Relaxed structures: amorphous Si67Al33 oxynitride with 30% N

A learned potential made each cell by melting and quenching, and DFT then relaxed it at 0 K.

A cell of the glass, with its volume free (Al13N19O43Si26), relaxed in r2SCAN+rVV10:
101
Lattice="10.586 0 0 0 10.586 0 0 0 10.586" pbc="T T T"
O 6.414 2.473 0.051
N 0.701 10.446 0.204
N 1.991 4.813 0.346
O 1.13 7.686 0.4
Si 7.004 6.746 0.537
Si 7.677 1.511 0.576
Si 0.297 4.426 0.613
O 6.593 5.147 0.691
O 7.065 10.38 0.682
O 0.499 2.648 0.847
Al 2.354 2.577 1.158
Al 4.298 0.139 1.646
O 10.096 5.218 1.743
O 4.155 6.062 1.731
Si 2.765 5.324 1.768
N 2.643 0.999 1.938
Si 1.366 10.501 1.897
N 8.29 2.146 1.988
Si 1.021 7.72 2.029
N 7.13 7.252 2.155
Al 6.801 9.162 2.298
N 9.996 7.926 2.412
O 2.661 3.813 2.509
N 4.933 8.916 2.522
N 2.06 9.001 2.512
N 10.472 0.175 2.654
O 1.798 6.324 2.742
O 5.266 1.063 2.813
Al 8.916 6.425 2.803
Al 5.27 6.968 2.782
Al 9.681 1.68 3.135
Si 9.641 9.405 3.229
Al 7.515 3.14 3.261
O 8.052 9.773 3.293
Si 3.496 9.002 3.524
O 8.251 4.762 3.57
O 5.949 3.443 3.892
Al 2.053 3.1 4.04
N 0.316 2.686 4.175
O 5.279 5.921 4.18
Si 4.534 1.146 4.263
O 3.636 10.362 4.406
O 3.456 2.301 4.635
Al 2.271 6.392 4.586
N 3.546 7.696 4.6
N 8.453 2.014 4.693
N 8.916 6.861 4.75
O 10.249 9.222 4.709
Si 5.726 4.623 4.947
O 2.472 4.65 5.106
Si 8.45 5.338 5.15
Si 9.818 2.836 5.445
O 0.921 6.913 5.396
Si 10.168 7.786 5.433
N 5.708 1.263 5.528
Si 7.409 1.129 5.701
O 9.492 4.352 5.914
O 7.02 5.016 5.878
Si 4.263 8.063 6.12
O 5.703 8.837 6.117
N 4.808 3.906 6.351
O 7.836 10.305 6.358
Si 2.999 3.837 6.454
O 1.954 2.634 6.698
Si 5.561 2.342 6.847
O 3.231 9.066 6.844
O 0.892 0.061 6.859
O 10.094 8.343 6.946
O 9.988 2.176 7.015
O 4.494 6.737 6.982
O 7.262 2.183 7.103
Si 6.854 9.268 7.164
Si 1.033 1.556 7.505
Si 2.092 9.813 7.633
O 7.652 7.999 7.739
Al 4.735 5.27 7.761
O 2.892 4.676 7.865
O 9.433 6.19 8.059
Si 9.213 7.798 8.132
O 4.857 1.966 8.18
O 2.637 0.623 8.288
Al 8.557 2.527 8.368
O 6.337 9.994 8.537
O 1.595 8.791 8.758
O 0.705 1.978 9.028
N 7.737 4.105 8.968
Si 8.866 5.306 9.276
Al 3.919 1.138 9.371
N 4.959 4.632 9.389
O 9.679 8.626 9.456
Al 3.2 4.227 9.605
O 10.178 4.478 9.766
N 8.878 1.475 9.9
Si 0.597 8.905 10.021
Si 6.385 4.046 10.055
Si 5.983 9.645 10.094
O 3.217 2.553 10.215
Si 10.529 1.353 10.317
O 8.373 6.508 10.276
O 6.192 8.02 10.378
N 4.556 10.433 10.46

A cell of the glass, with its volume free (Al12N18O43Si26), relaxed in r2SCAN+rVV10:
99
Lattice="10.6198 0 0 0 10.6198 0 0 0 10.6198" pbc="T T T"
N 8.796 0.013 0.164
Al 4.235 1.882 0.482
Al 9.522 3.443 0.518
O 0.618 6.849 0.528
O 5.946 1.667 0.611
Al 3.781 5.042 0.638
O 6.61 4.442 0.651
N 2.68 8.925 0.752
O 2.177 4.77 1.17
O 5.721 7.735 1.418
N 8.383 2.403 1.652
Si 8.635 0.61 1.817
O 3.422 1.719 2.011
Si 6.696 1.961 1.964
O 10.462 3.842 2.034
Si 0.076 7.277 2.017
O 9.104 7.461 2.031
O 4.878 5.375 2.164
Si 6.346 4.584 2.273
Si 2.446 8.782 2.412
Si 1.235 4.687 2.46
O 0.832 8.558 2.632
O 9.894 0.305 2.769
N 7.172 0.551 2.838
O 5.945 3.103 2.827
Al 4.89 7.14 2.855
O 0.491 6.033 2.998
O 3.243 7.508 2.984
Al 8.961 3.559 3.118
N 7.775 5.013 3.066
Al 8.208 6.733 3.298
O 2.88 10.071 3.292
Si 2.862 1.043 3.369
O 2.129 4.151 3.678
N 1.315 1.704 3.816
Si 10.404 1.102 4.143
O 5.657 9.356 4.163
O 5.918 6.853 4.31
Si 6.55 0.068 4.38
N 9.445 2.512 4.504
O 8.287 7.857 4.609
Si 2.192 2.899 4.721
N 3.522 1.797 4.823
Al 6.637 8.342 5.235
N 10.27 0.048 5.474
Al 9.304 9.101 5.494
N 5.979 1.206 5.581
O 3.798 5.731 5.679
N 7.618 9.967 5.745
Al 5.438 6.053 5.846
O 2.115 3.636 6.138
Si 4.398 1.351 6.229
Si 9.33 2.783 6.171
O 9.012 4.336 6.435
O 6.437 4.813 6.419
O 1.287 6.021 6.416
O 10.209 8.058 6.48
Si 2.605 5.134 6.557
O 2.232 8.393 6.568
Si 7.161 0.706 6.707
O 6.165 7.536 6.842
O 8.111 1.964 6.901
Si 0.055 0.566 7.049
N 0.022 2.291 7.124
Si 0.941 7.463 7.092
N 4.2 10.453 7.089
Si 7.76 4.827 7.299
O 1.579 0.207 7.394
Si 2.717 9.696 7.365
O 4.378 2.485 7.49
O 8.247 6.332 7.761
O 3.263 4.853 8.057
Si 7.097 7.384 8.263
N 9.711 0.036 8.421
O 6.828 0.264 8.359
Si 0.488 3.036 8.619
Si 3.483 3.321 8.586
O 7.439 4.113 8.747
O 2.053 2.65 8.839
O 0.262 4.602 8.77
N 0.89 7.297 8.762
O 7.953 8.65 8.76
Al 4.978 10.372 8.812
O 2.74 9.146 8.951
Si 8.252 10.175 9.152
O 5.37 8.793 9.495
Al 10.531 6.051 9.629
N 6.498 6.54 9.638
N 3.827 0.639 9.921
N 10.247 2.355 9.939
Si 10.249 0.676 9.96
Si 7.38 5.121 10.029
Al 2.116 7.662 10.08
O 4.084 3.548 10.191
Si 2.602 10.205 10.288
O 1.075 0.154 10.409
O 3.84 6.637 10.409
O 9.002 5.159 10.515
Si 5.317 7.52 10.486

A cell of the glass, with its volume free (Al13N19O43Si26), relaxed in r2SCAN+rVV10:
101
Lattice="10.5555 0 0 0 10.5555 0 0 0 10.5555" pbc="T T T"
Al 10.424 3.009 0.069
Si 4.485 2.603 0.191
O 3.398 4.052 0.268
O 8.87 1.769 0.449
Si 8.242 8.134 0.41
N 8.948 6.555 0.454
O 9.478 9.204 0.499
N 6.011 2.859 0.773
N 4.907 9.606 0.863
N 3.421 1.55 0.988
Si 3.315 10.376 0.983
O 2.129 7.818 1.147
Al 7.193 1.494 1.186
O 9.591 3.98 1.396
O 0.661 2.168 1.696
O 7.178 5.057 1.73
Si 8.761 5.4 1.684
O 7.387 8.69 1.756
Al 3.649 4.98 1.89
Al 9.898 9.657 2.084
Si 2.177 1.664 2.176
Si 6.357 3.746 2.165
N 4.34 6.655 2.165
Si 5.999 9.441 2.176
O 6.382 0.451 2.505
Al 9.446 2.32 2.489
Si 2.795 7.273 2.502
N 2.318 10.523 2.47
O 9.056 0.514 2.613
O 1.927 5.741 2.671
N 7.506 2.64 2.886
N 4.843 4.074 2.912
N 9.407 5.769 3.265
O 2.688 2.584 3.395
Si 5.471 7.06 3.422
O 7.06 6.807 3.455
O 5.421 8.733 3.472
N 0.057 9.258 3.693
Si 0.528 5.611 3.765
Si 1.75 9.616 3.808
Si 6.671 1.475 3.87
N 2.704 8.209 3.878
Si 4.092 3.102 4.071
O 5.17 1.912 4.314
O 10.019 1.977 4.262
O 0.772 4.129 4.322
Al 9.301 0.261 4.442
Si 8.205 6.251 4.444
O 4.957 6.603 4.857
O 0.672 6.699 4.871
N 7.568 0.702 5.007
O 1.898 10.418 5.229
Si 0.209 2.999 5.307
Al 3.628 7.558 5.339
O 3.546 3.791 5.428
O 7.479 5.099 5.354
O 8.747 7.417 5.498
Al 10.478 8.175 5.466
O 9.736 9.88 5.894
O 1.333 2.17 6.071
O 9.785 3.608 6.407
Si 6.938 0.31 6.563
Si 1.565 0.655 6.612
N 2.997 6.339 6.603
O 6.7 9.245 6.591
O 3.698 8.808 6.689
Si 3.614 4.803 6.758
Si 6.747 5.117 6.846
N 5.357 0.93 6.85
O 1.118 8.254 6.853
O 5.238 4.563 6.981
Al 7.773 7.961 7.033
Si 4.341 10.222 7.382
O 6.896 6.563 7.477
Si 2.466 7.661 7.467
Si 9.525 10.136 7.53
N 2.957 0.73 7.637
Al 4.159 2.234 7.625
N 8.206 0.675 7.722
O 7.553 3.967 7.689
Si 9.164 4.048 7.824
N 0.458 0.29 7.898
N 2.966 3.837 8.004
O 9.077 8.643 7.986
O 9.679 5.496 8.236
O 4.928 9.652 8.782
O 9.429 2.961 9.042
O 2.924 7.686 9.019
Al 1.754 0.684 9.118
Al 8.254 1.505 9.308
O 4.658 2.151 9.256
Si 2.206 3.859 9.484
O 0.554 7.645 9.641
O 1.45 2.375 9.737
Al 10.267 6.176 9.708
O 7.037 8.454 9.878
Si 5.941 9.676 9.994
O 0.9 4.711 10.073
O 6.895 0.487 10.224
Si 1.896 8.299 10.155
N 2.205 9.959 10.303

A cell of the glass, with its volume free (Al13N19O45Si27), relaxed in r2SCAN+rVV10:
104
Lattice="11.2427 0 0 0 11.2427 0 0 0 11.2427" pbc="T T T"
O 8.563 1.428 0.147
N 4.684 5.34 0.164
N 6.785 7.485 0.179
N 5.575 2.859 0.414
O 4.858 9.374 0.694
Si 4.759 10.965 0.66
N 7.442 4.825 0.802
Si 9.185 5.064 0.811
O 9.122 8.535 0.777
N 10.256 3.698 0.895
O 6.288 0.415 0.959
Si 5.82 8.247 1.343
Si 1.07 9.228 1.462
O 11.212 10.409 1.542
O 3.68 0.265 1.709
Al 7.87 1.075 1.69
Si 6.497 3.671 1.669
O 0.261 7.859 1.787
Al 4.183 5.775 1.892
O 9.539 6.139 1.966
Si 9.896 7.715 1.988
O 4.995 7.223 2.206
O 2.551 5.868 2.344
O 7.317 2.559 2.449
Si 10.986 3.196 2.408
O 2.279 9.46 2.547
O 1.279 3.742 2.563
O 6.598 9.071 2.621
Si 10.456 0.033 2.694
N 11.24 1.558 2.739
O 5.317 4.408 2.698
N 8.792 11.175 2.686
Si 3.195 10.704 3.037
Al 8.231 9.629 3.328
O 9.361 8.36 3.358
Si 1.904 4.929 3.488
O 10.069 3.799 3.623
O 4.578 10.299 3.801
O 2.414 0.521 3.94
Si 0.864 0.966 4.132
Si 5.744 9.255 4.116
O 11.155 10.867 4.176
Al 4.881 4.233 4.457
N 3.175 4.759 4.672
N 0.764 5.188 4.773
O 5.164 8.003 4.844
O 7.199 9.707 4.837
Si 10.422 4.598 5.014
O 9.277 5.709 5.219
O 0.965 1.903 5.419
O 5.918 5.387 5.556
N 5.267 2.92 5.683
Si 2.04 5.14 5.945
Al 5.62 7.064 6.184
N 10.479 3.647 6.506
O 7.359 7.466 6.519
Si 6.087 4.062 6.614
Al 8.355 6.051 6.589
Al 7.701 9.224 6.556
Si 0.635 2.721 6.77
O 1.995 6.474 6.803
Al 3.89 2.848 6.942
N 2.093 3.71 7.116
O 7.645 4.322 7.07
O 9.397 9.405 7.05
O 6.614 10.058 7.54
O 4.727 7.047 7.595
O 4.936 4.199 7.83
O 3.799 1.452 7.927
Al 9.29 3.953 7.875
O 0.484 1.658 7.989
O 9.358 5.803 8.057
Si 9.881 10.247 8.312
Al 1.917 7.074 8.425
Al 4.709 5.794 8.719
N 8.959 0.27 8.75
O 2.406 8.701 8.765
Al 7.139 10.907 8.905
Al 2.102 4.155 9.055
O 0.257 6.995 9.081
N 0.095 10.31 9.092
O 2.933 5.721 9.165
Si 0.573 0.747 9.332
Si 9.971 6.666 9.336
N 6.871 1.477 9.394
N 9.328 3.078 9.442
Si 3.45 1.245 9.479
O 6.331 5.67 9.466
O 8.994 8.001 9.481
N 2.139 0.214 9.687
Si 1.675 9.775 9.674
Si 8.544 1.606 9.766
O 0.541 4.106 9.768
N 3.242 2.978 10.016
O 7.368 9.855 10.334
N 4.643 0.516 10.433
Si 10.681 3.18 10.509
O 0.008 1.628 10.572
O 9.552 5.799 10.638
Si 6.026 1.449 10.802
Si 8.069 8.494 10.771
Si 4.349 3.745 10.978
Si 6.398 5.833 11.057
O 1.666 9.208 11.206

A cell of the glass, with its volume free (Al13N19O43Si26), relaxed in r2SCAN+rVV10:
101
Lattice="10.5929 0 0 0 10.5929 0 0 0 10.5929" pbc="T T T"
O 7.586 0.119 0.448
O 9.399 5.259 0.423
O 7.976 3.254 0.485
O 3.248 5.861 0.539
Al 4.378 7.296 0.618
O 3.141 8.465 0.577
O 1.222 10.166 0.742
O 3.736 0.359 0.776
O 0.285 7.409 0.82
O 3.466 2.845 0.953
O 9.87 1.162 1.181
Al 1.701 2.617 1.306
Si 2.723 9.839 1.261
Si 8.419 0.617 1.694
O 5.794 3.433 1.691
N 1.338 4.286 1.94
Si 7.343 3.235 1.985
Si 2.607 5.407 2.036
O 5.117 7.34 2.134
Si 4.346 3.258 2.303
O 7.65 1.761 2.541
Al 0.428 7.303 2.543
O 1.597 1.482 2.688
O 3.886 4.751 2.768
O 2.109 6.755 2.764
O 7.583 7.087 2.804
O 8.653 10.064 2.81
O 2.816 9.837 2.993
N 7.754 4.304 3.243
N 10.044 5.875 3.191
Si 0.356 4.421 3.332
Si 6.12 7.74 3.283
Si 8.411 5.857 3.41
O 6.278 9.371 3.446
O 10.131 3.057 3.642
N 4.168 2.265 3.678
Al 2.869 0.978 3.925
Al 0.288 1.532 3.931
Si 7.69 9.84 4.114
N 0.566 8.146 4.207
Al 2.34 8.893 4.453
O 10.45 0.011 4.593
N 1.358 4.804 4.718
O 5.857 7.269 4.81
Si 7.417 4.179 4.941
O 5.79 4.184 5.031
O 7.578 0.554 5.068
O 1.623 2.044 5.075
Si 4.713 2.959 5.128
Si 1.131 6.539 5.066
N 8.41 8.645 5.093
O 8.016 5.751 5.163
Si 10.074 9.123 5.202
N 2.566 7.425 5.503
O 3.006 10.366 5.477
Si 1.784 3.518 5.765
Al 7.301 7.336 5.789
O 5.558 1.833 5.917
N 8.09 3.085 6.064
Si 7.149 1.629 6.172
N 3.464 3.527 6.188
O 0.111 6.394 6.304
N 10.467 9.087 6.865
Si 3.247 7.406 6.989
O 10.043 1.252 7.083
O 4.126 6.044 7.125
Al 9.598 2.905 7.174
O 0.793 3.535 7.153
Si 3.251 10.39 7.231
N 4.127 8.806 7.438
Si 3.976 4.449 7.477
Al 0.313 7.491 7.607
O 7.121 1.147 7.737
N 6.814 7.251 7.668
Si 0.089 10.514 7.752
O 1.751 10.545 7.857
O 5.463 4.357 8.142
N 4.119 0.886 8.198
O 2.08 7.144 8.217
Si 5.498 8.366 8.403
Si 5.761 0.841 8.631
Si 6.016 5.825 8.635
O 2.884 4.336 8.693
O 9.55 3.588 8.882
N 9.808 6.916 8.893
O 6.236 9.778 8.878
Al 0.983 3.579 9.03
Si 8.149 7.021 8.987
N 7.494 5.451 9.335
N 9.959 10.44 9.329
Al 2.605 5.937 9.486
N 5.016 7.021 9.467
Al 8.23 9.846 9.744
O 1 5.267 9.809
O 5.647 1.779 9.923
Si 8.545 4.3 10.022
O 7.836 8.187 10.021
Al 3.902 1.584 10.178
N 1.244 2.09 10.158
Si 10.417 6.318 10.358
Si 0.281 0.659 10.545

A cell of the glass, with its volume free (Al13N19O45Si27), relaxed in r2SCAN+rVV10:
104
Lattice="10.7911 0 0 0 10.7911 0 0 0 10.7911" pbc="T T T"
Al 10.507 4.987 0.022
O 6.336 10.534 0.016
Si 1.042 10.404 0.063
Si 1.544 2.51 0.17
O 8.001 8.594 0.344
O 3.572 6.932 0.427
N 8.696 4.45 0.712
Si 6.13 1.141 0.794
Si 7.542 5.763 0.818
Si 3.023 8.414 0.804
Si 9.43 9.237 0.757
N 5.838 5.641 0.864
O 0.714 6.035 1.009
O 2.629 1.726 1.08
N 0.512 3.563 1.18
O 9.05 10.757 1.168
O 4.256 9.232 1.429
O 4.938 0.964 1.84
N 1.075 10.598 1.837
O 7.305 1.557 1.858
Al 9.583 3.384 1.941
Si 1.387 4.948 2.004
O 1.963 8.111 1.984
O 10.107 8.538 2.06
O 7.927 6.543 2.225
O 3.02 4.773 2.276
Al 4.747 5.559 2.386
Si 8.547 0.684 2.478
Si 2.166 0.99 2.497
Si 4.533 10.362 2.524
Si 0.791 9.048 2.608
O 9.509 1.917 2.927
O 3.217 0.03 3.328
O 5.013 7.022 3.329
O 5.76 9.725 3.346
O 2.005 2.306 3.426
O 4.974 4.099 3.538
O 9.492 4.172 3.525
O 1.065 5.074 3.639
O 8.504 10.477 3.739
Al 3.168 3.571 3.8
Si 8.141 6.702 3.814
Si 5.637 8.3 4.114
O 0.852 8.97 4.188
N 9.735 6.731 4.357
Si 10.426 5.2 4.456
Al 9.492 2.629 4.735
N 7.218 7.932 4.714
Al 6.244 4.009 4.77
N 7.358 5.476 4.854
Al 10.683 8.027 5.276
Si 9.046 10.575 5.309
O 9.981 1.097 5.379
O 4.649 8.712 5.354
N 7.67 2.871 5.458
O 3.149 3.458 5.55
O 5.29 1.937 5.714
N 10.17 4.219 5.882
Si 7.076 6.806 6.009
O 9.695 9.268 6.024
N 7.613 0.053 6.208
Al 8.338 4.498 6.232
Si 6.821 1.576 6.267
O 0.657 6.832 6.329
O 5.434 4.41 6.355
O 3.242 6.723 6.42
Si 4.368 3.083 6.507
Si 4.298 7.912 6.688
O 5.721 7.063 6.949
N 7.883 5.989 7.307
Si 1.888 6.457 7.265
Al 0.171 4.114 7.593
O 1.838 4.856 7.714
Si 7.705 0.023 7.923
Al 5.966 5.279 7.946
O 3.781 8.887 7.871
O 1.148 9.628 7.929
N 6.679 1.369 8.012
O 10.773 2.45 7.951
N 4.297 2.886 8.176
O 9.381 0.149 8.383
O 9.572 7.738 8.4
Al 10.325 9.28 8.51
N 6.933 3.919 8.716
Si 8.868 6.364 8.701
O 1.926 7.273 8.665
Si 2.344 8.875 8.705
O 7.275 9.455 8.682
Si 5.876 2.598 8.9
Al 3.275 4.292 8.882
N 9.904 4.962 9.008
N 4.531 5.625 9.048
Si 10.223 1.491 9.101
Al 8.407 3.785 9.728
O 9.049 2.196 9.947
O 2.178 3.67 10.053
O 7.911 6.353 10.062
O 5.666 7.948 10.075
N 0.761 1.182 10.157
Si 6.773 9.1 10.206
N 2.434 9.424 10.325
N 10.545 9.417 10.335
Si 4.945 6.489 10.425
O 5.781 2.267 10.503
